Relaxed surfaces of Nb9PdAs7 (P-6)

Miller indices refer to the conventional cell with roughly a = 16.7 Å, c = 3.6 Å. A slab's termination, or an adsorbate's site, needn't be the most stable one. Unless it was free, the lattice is the bulk crystal's, which may come from another functional.

A (10-10) slab (21 As, 27 Nb and 3 Pd atoms), relaxed in r2SCAN with the first 22 atoms held:
51
Lattice="3.5686 0 0 0 16.7262 0 0 0 29.6399" pbc="T T F"
As 0 7.247 11.962
Nb 0 16.365 12.258
As 0 10.524 12.553
Nb 1.784 5.43 12.664
Nb 0 2.917 12.831
As 1.784 14.543 12.899
Nb 1.784 8.71 13.215
As 1.784 1.103 13.525
Nb 1.784 11.982 13.852
As 0 5.034 14.576
Nb 0 14.238 14.825
As 0 8.363 15.15
Nb 1.784 3.209 15.272
Nb 0 0.684 15.411
Nb 1.784 6.515 15.816
As 0 11.681 15.776
As 1.784 15.667 16.172
Nb 1.784 9.865 16.417
Nb 1.784 13.161 17.05
As 0 2.832 17.172
As 0 6.161 17.71
Pd 1.784 1.202 17.756
Pd 1.784 9.552 7.719
Nb 0 7.228 7.78
As 1.784 5.42 8.174
Nb 0 11.743 8.471
As 1.784 13.288 9.218
As 0 9.324 9.384
Nb 0 15.048 9.517
Nb 1.784 7.552 9.983
Nb 0 1.833 10.072
As 1.784 0.026 10.243
Nb 0 5.13 10.153
Nb 1.784 10.805 10.558
As 1.784 3.411 10.928
Nb 0 13.177 11.473
Nb 0 15.696 18.177
Nb 1.784 4.317 18.393
As 0 9.532 18.355
As 0 13.06 18.935
Nb 1.784 7.696 18.973
Nb 1.784 11.17 19.608
Nb 0 2.116 19.833
As 1.784 0.051 20.014
Pd 1.784 14.255 20.119
Nb 0 5.525 20.413
Nb 0 8.917 21.018
As 1.784 3.631 21.055
Nb 0 12.223 21.453
As 1.784 7.086 21.661
As 1.784 10.522 22.271

A (10-10) slab (21 As, 27 Nb and 3 Pd atoms), relaxed in r2SCAN with the first 22 atoms held:
51
Lattice="3.5686 0 0 0 16.7262 0 0 0 29.2093" pbc="T T F"
Nb 1.784 5.43 11.685
Nb 0 2.917 11.852
As 1.784 14.543 11.92
Nb 1.784 8.71 12.236
As 1.784 1.103 12.546
Nb 1.784 11.982 12.873
As 0 5.034 13.597
Nb 0 14.238 13.846
As 0 8.363 14.171
Nb 1.784 3.209 14.293
Nb 0 0.684 14.432
Nb 1.784 6.515 14.837
As 0 11.681 14.797
As 1.784 15.667 15.193
Nb 1.784 9.865 15.438
Nb 1.784 13.161 16.071
As 0 2.832 16.193
As 0 6.161 16.731
Pd 1.784 1.202 16.777
Nb 0 15.597 17.16
As 0 9.531 17.34
Nb 1.784 4.318 17.376
Nb 0 11.58 7.648
As 0 9.101 7.972
As 1.784 13.2 8.306
Nb 0 14.986 8.568
Nb 0 1.775 9.224
Nb 1.784 7.572 9.164
As 1.784 16.691 9.263
Nb 0 5.261 9.394
Nb 1.784 10.655 9.506
As 1.784 3.494 9.797
Nb 0 13.161 10.548
As 0 7.277 11.041
Nb 0 16.381 11.315
As 0 10.55 11.548
As 0 12.812 17.933
Nb 1.784 7.672 17.972
Nb 1.784 11.01 18.617
As 1.784 0.033 18.882
Nb 0 2.257 18.906
Pd 1.784 14.149 18.98
Nb 0 5.664 19.435
As 1.784 3.771 20.108
Nb 0 9.064 20.06
Nb 0 15.839 20.536
Nb 0 12.419 20.648
As 1.784 7.193 20.683
Pd 1.784 1.374 21
As 1.784 10.607 21.347
As 1.784 14.228 21.611

A (11-20) slab (42 As, 54 Nb and 6 Pd atoms), relaxed in r2SCAN with the first 49 atoms held:
102
Lattice="3.5686 0 0 0 28.9705 0 0 0 31.1687" pbc="T T F"
As 0 18.264 11.583
Nb 1.784 3.205 11.782
Nb 0 21.005 12.034
As 1.784 5.814 12.274
Nb 0 7.705 12.487
Nb 1.784 13.188 12.481
As 0 15.112 12.782
As 1.784 24.744 12.775
Nb 1.784 0.122 12.891
Nb 0 26.652 13.183
As 0 2.023 13.268
Nb 1.784 18.888 13.417
Nb 1.784 9.961 13.629
Nb 0 4.77 13.943
As 0 11.889 13.939
As 1.784 21.586 13.877
Nb 0 23.487 14.242
Nb 1.784 15.753 14.598
Pd 1.784 6.98 14.777
Pd 1.784 2.607 14.899
As 0 17.655 14.932
As 1.784 27.346 14.997
As 0 8.684 15.086
Nb 0 0.261 15.416
Nb 0 20.361 15.385
Nb 1.784 12.551 15.753
As 1.784 4.828 16.1
As 0 14.485 16.1
As 1.784 24.142 16.1
Nb 0 26.079 16.462
Nb 1.784 18.268 16.786
Nb 1.784 9.38 16.853
Nb 0 6.726 17.128
As 1.784 1.022 17.159
Nb 0 2.99 17.229
As 0 11.298 17.216
As 1.784 20.962 17.241
Nb 0 22.86 17.597
Nb 1.784 15.152 17.949
As 0 17.046 18.302
As 1.784 26.72 18.284
Pd 1.784 4.899 18.625
Nb 0 28.646 18.589
Nb 0 19.735 18.757
As 1.784 7.649 18.867
Nb 1.784 12 19.033
Nb 0 9.56 19.318
As 0 13.912 19.429
As 1.784 23.495 19.426
As 0 0.257 7.564
As 1.784 9.536 7.55
As 1.784 19.383 7.887
Nb 1.784 27.346 7.898
Nb 0 11.13 8.488
As 1.784 6.455 8.608
As 1.784 15.677 8.602
Nb 1.784 23.661 8.556
As 0 25.562 8.578
Nb 1.784 3.932 8.652
Nb 0 21.25 8.835
Nb 0 17.588 8.98
Nb 0 8.362 9.273
Nb 1.784 0.612 9.6
As 0 2.562 9.9
As 1.784 12.387 9.894
Nb 0 14.369 10.108
Nb 0 5.291 10.302
Pd 1.784 19.484 10.381
Nb 1.784 26.467 10.539
As 1.784 22.17 10.612
Nb 0 24.063 10.902
As 1.784 8.993 11.077
As 0 28.36 11.091
Nb 0 10.953 11.335
Nb 1.784 16.365 11.269
Nb 1.784 1.868 19.757
Nb 0 25.413 19.774
As 0 3.796 19.933
Nb 1.784 17.697 20.177
Nb 0 6.557 20.496
As 1.784 20.337 20.563
Nb 0 22.237 20.879
Nb 1.784 27.49 20.885
As 1.784 10.347 21.144
As 0 0.45 21.151
Nb 1.784 14.631 21.332
Nb 0 12.213 21.597
As 0 16.559 21.687
Nb 1.784 4.245 21.93
Nb 0 8.808 22.15
Nb 0 19.273 22.133
Nb 1.784 24.332 22.056
As 0 26.278 22.399
As 1.784 7.035 22.546
Nb 1.784 1.514 22.619
Pd 1.784 21.397 22.947
Pd 1.784 17.313 23.163
As 1.784 12.861 23.488
Nb 0 14.742 23.507
Nb 0 5.584 23.56
As 0 23.026 23.581
As 0 3.083 23.73

A (21-30) slab (42 As, 54 Nb and 6 Pd atoms), relaxed in r2SCAN with the first 41 atoms held:
102
Lattice="3.5686 0 0 0 44.2532 0 0 0 25.6806" pbc="T T F"
Nb 1.784 27.858 10.891
As 1.784 9.483 11.04
As 0 33.013 10.968
Nb 1.784 0.305 11.156
Nb 0 14.61 11.33
Pd 1.784 17.011 11.265
Nb 1.784 24.472 11.408
Nb 0 38.808 11.444
As 0 29.691 11.55
As 1.784 6.144 11.56
Nb 1.784 41.258 11.626
Nb 0 11.316 11.761
As 0 2.098 11.861
Nb 0 35.619 11.93
Pd 1.784 21.328 11.972
As 0 26.307 12.077
Nb 0 7.941 12.267
As 0 43.061 12.376
As 0 22.943 12.598
Nb 0 4.653 12.816
As 1.784 18.966 12.865
Nb 1.784 33.279 12.888
As 1.784 15.028 13.186
As 1.784 39.151 13.364
Nb 1.784 29.977 13.455
Nb 0 16.947 13.626
As 1.784 11.602 13.671
Nb 1.784 2.383 13.793
As 1.784 35.841 13.849
Nb 1.784 26.615 13.984
As 0 31.782 14.142
Nb 0 40.947 14.124
As 1.784 8.219 14.183
Nb 0 20.635 14.233
Nb 0 13.436 14.335
Nb 1.784 43.399 14.299
Nb 1.784 23.293 14.465
Nb 0 37.639 14.566
As 0 28.449 14.69
As 1.784 4.852 14.769
Nb 0 10.045 14.847
As 1.784 34.792 7.538
Nb 1.784 5.17 7.64
As 1.784 31.04 7.557
As 1.784 10.845 7.797
As 1.784 27.582 8.135
As 1.784 7.602 8.151
As 0 3.545 8.3
Nb 0 32.842 8.296
Nb 1.784 1.731 8.49
As 1.784 24.205 8.647
Nb 0 12.535 8.75
Nb 1.784 18.46 8.709
Nb 0 29.452 8.79
Nb 0 36.482 8.819
Nb 1.784 38.844 8.996
Nb 1.784 42.436 9.044
Nb 0 9.319 9.126
Nb 1.784 14.868 9.061
As 0 44.248 9.086
As 1.784 20.88 9.243
As 0 16.711 9.26
Nb 0 26.057 9.355
Nb 0 6.05 9.549
As 0 40.646 9.516
Nb 0 22.719 9.869
Pd 1.784 34.444 10.01
Nb 1.784 31.208 10.309
Nb 1.784 3.541 10.536
As 1.784 12.791 10.631
Nb 0 19.259 10.603
As 1.784 37.021 10.744
As 0 0.983 15.015
As 0 25.143 15.115
Pd 1.784 18.367 15.239
Nb 0 34.383 15.187
Nb 0 6.715 15.375
Nb 1.784 15.419 15.793
Nb 0 3.538 16.08
Nb 1.784 31.868 16.165
Nb 1.784 12.045 16.349
As 1.784 21.341 16.287
As 1.784 41.495 16.287
Pd 1.784 1.368 16.625
As 0 17.195 16.629
Nb 1.784 28.62 16.598
As 1.784 37.911 16.614
Nb 0 43.201 16.579
Nb 0 23.155 16.748
Nb 0 39.747 16.672
Nb 1.784 8.629 16.895
Nb 0 19.734 16.902
Nb 1.784 25.419 17.016
As 0 13.898 17.05
Nb 0 36.172 17.231
Pd 1.784 5.556 17.272
As 1.784 34.377 17.42
As 0 10.487 17.55
As 0 30.327 17.566
As 0 27.122 17.946
Nb 0 32.755 18.068
As 0 7.052 18.164

A (12-30) slab (42 As, 54 Nb and 6 Pd atoms), relaxed in r2SCAN with the first 54 atoms held:
102
Lattice="3.5686 0 0 0 44.2532 0 0 0 29.9395" pbc="T T F"
Nb 1.784 29.651 11.75
Nb 0 8.379 12.059
Nb 0 24.268 12.792
Nb 0 4.73 12.865
Nb 1.784 13.918 12.934
Nb 1.784 19.717 12.95
As 1.784 22.372 12.94
As 0 15.871 12.961
As 1.784 2.785 13.168
Nb 0 37.244 13.246
As 1.784 41.092 13.234
Nb 0 43.063 13.223
Nb 1.784 32.57 13.344
As 0 34.502 13.313
As 0 28.651 13.427
Nb 1.784 26.699 13.487
As 1.784 9.614 13.592
Nb 0 11.576 13.674
Pd 1.784 6.868 13.875
Nb 1.784 16.899 14.622
As 0 18.836 14.633
Nb 0 1.732 14.826
Nb 0 21.661 14.776
Nb 0 40.117 14.945
As 1.784 44.037 14.89
Nb 1.784 35.454 15.017
As 1.784 38.185 14.955
Nb 1.784 29.645 15.083
As 0 31.609 15.059
Pd 1.784 23.989 15.178
As 0 25.721 15.16
Nb 0 8.794 15.309
As 1.784 12.606 15.33
As 0 6.018 15.384
Nb 0 14.557 15.369
Nb 1.784 4.12 15.463
Pd 1.784 19.718 16.123
As 1.784 41.086 16.621
Nb 0 43.027 16.56
Nb 1.784 32.613 16.748
As 0 34.54 16.737
Nb 0 37.266 16.675
Nb 1.784 26.738 16.763
As 0 28.691 16.757
As 1.784 22.127 16.883
As 1.784 9.713 17.009
Nb 0 11.649 17.008
As 1.784 15.581 17.02
Nb 1.784 6.977 17.067
Nb 0 17.512 17.075
Nb 1.784 1.203 17.225
As 0 3.149 17.156
Nb 0 24.184 17.534
Nb 0 40.073 18.267
As 1.784 31.08 7.524
Nb 0 32.918 7.716
Pd 1.784 35.178 8.447
As 1.784 22.43 9.072
As 1.784 28.194 9.341
Nb 0 30.111 9.288
Nb 1.784 19.988 9.667
Nb 0 24.167 9.883
Nb 1.784 32.49 9.91
As 0 34.356 9.901
Nb 0 36.956 9.914
As 0 18.811 10.997
Nb 0 21.588 11.04
Nb 0 27.347 11.062
As 0 12.786 11.236
As 1.784 25.395 11.187
As 1.784 38.159 11.158
Nb 1.784 10.87 11.4
As 1.784 6.342 11.463
Nb 1.784 35.375 11.504
Nb 1.784 17.107 11.653
As 0 31.553 11.673
Nb 0 39.74 11.949
Nb 0 14.185 18.243
As 1.784 38.161 18.341
As 0 31.623 18.436
Nb 0 8.607 18.497
Nb 1.784 29.697 18.453
Nb 1.784 35.499 18.497
Nb 1.784 4.137 18.783
As 0 0.079 18.926
As 1.784 12.412 18.937
As 0 6.151 18.977
As 1.784 25.235 19.1
Nb 0 27.23 19.101
Nb 1.784 42.37 19.062
Nb 1.784 1.595 20.053
Nb 0 37.402 20.088
Nb 1.784 32.672 20.156
As 0 34.633 20.187
Pd 1.784 39.667 20.47
As 0 3.343 20.707
As 1.784 28.253 20.802
Nb 0 30.189 20.797
As 0 41.395 20.787
Pd 1.784 35.716 21.463
Nb 0 33.134 22.264
As 1.784 31.275 22.528
